Relaxed crystal structures

Hg11Ga4P4Cl16 (C2/m), relaxed in r2SCAN+rVV10:
{"group": "C2/m", "cell": {"a": 12.691, "b": 7.22, "c": 22.117, "beta": 97.54}, "sites": [["Hg", "2a", 0, 0, 0], ["Hg", "4i", 0.0388, 0, 0.1184], ["Hg", "4i", 0.2428, 0, 0.283], ["Hg", "4i", 0.4711, 0, 0.4419], ["Hg", "8j", -0.0068, 0.2502, 0.2803], ["Ga", "4i", 0.2329, 0, 0.6141], ["Ga", "4i", 0.3728, 0, 0.1156], ["P", "4i", 0.0674, 0, 0.2311], ["P", "4i", 0.4212, 0, 0.3317], ["Cl", "4i", 0.0632, 0, 0.5821], ["Cl", "4i", 0.2538, 0, 0.7145], ["Cl", "4i", 0.3481, 0, 0.0176], ["Cl", "4i", 0.4576, 0, 0.847], ["Cl", "8j", 0.1975, 0.2565, 0.8451], ["Cl", "8j", 0.1896, 0.251, 0.4147]]}

Li3GaP2 (Cmce), relaxed in r2SCAN+rVV10:
{"group": "Cmce", "cell": {"a": 11.533, "b": 11.704, "c": 5.779}, "sites": [["Li", "16g", 0.122, 0.2569, -0.0172], ["Li", "8d", 0.3836, 0, 0], ["Ga", "8d", 0.1343, 0, 0], ["P", "8f", 0, 0.1172, 0.2131], ["P", "8e", 0.25, 0.8811, 0.25]]}

Ca3GaP3 (Pnma), relaxed in r2SCAN+rVV10:
{"group": "Pnma", "cell": {"a": 11.912, "b": 4.061, "c": 13.004}, "sites": [["Ca", "4c", 0.2732, 0.25, 0.2875], ["Ca", "4c", 0.5684, 0.25, 0.3934], ["Ca", "4c", 0.354, 0.25, 0.9992], ["Ga", "4c", 0.56, 0.25, 0.7978], ["P", "4c", 0.6018, 0.25, 0.6158], ["P", "4c", 0.7444, 0.25, 0.8755], ["P", "4c", 0.0415, 0.25, 0.3505]]}
